Relaxed crystal structures

WFe4SiB2 (I4/mcm), relaxed in r2SCAN:
{"group": "I4/mcm", "cell": {"a": 5.779, "c": 10.276}, "sites": [["W", "4c", 0, 0, 0], ["Fe", "16l", 0.1624, 0.6624, 0.1381], ["Si", "4a", 0, 0, 0.25], ["B", "8h", 0.3793, 0.8793, 0]]}

FeCo4SiB2 (I4/mcm), relaxed in r2SCAN:
{"group": "I4/mcm", "cell": {"a": 5.537, "c": 9.967}, "sites": [["Fe", "4c", 0, 0, 0], ["Co", "16l", 0.1763, 0.6763, 0.1322], ["Si", "4a", 0, 0, 0.25], ["B", "8h", 0.3839, 0.8839, 0]]}

Fe5Be2Si (I4/mcm), relaxed in r2SCAN:
{"group": "I4/mcm", "cell": {"a": 5.748, "c": 10.214}, "sites": [["Fe", "4c", 0, 0, 0], ["Fe", "16l", 0.1646, 0.6646, 0.1476], ["Si", "4a", 0, 0, 0.25], ["Be", "8h", 0.371, 0.871, 0]]}

WFe4Be2Si (I4/mcm), relaxed in r2SCAN:
{"group": "I4/mcm", "cell": {"a": 5.968, "c": 10.236}, "sites": [["W", "4c", 0, 0, 0], ["Fe", "16l", 0.1638, 0.6638, 0.1502], ["Si", "4a", 0, 0, 0.25], ["Be", "8h", 0.376, 0.876, 0]]}

Fe4CoBe2Si (I4/mcm), relaxed in r2SCAN:
{"group": "I4/mcm", "cell": {"a": 5.744, "c": 10.142}, "sites": [["Co", "4c", 0, 0, 0], ["Fe", "16l", 0.163, 0.663, 0.1493], ["Si", "4a", 0, 0, 0.25], ["Be", "8h", 0.3683, 0.8683, 0]]}
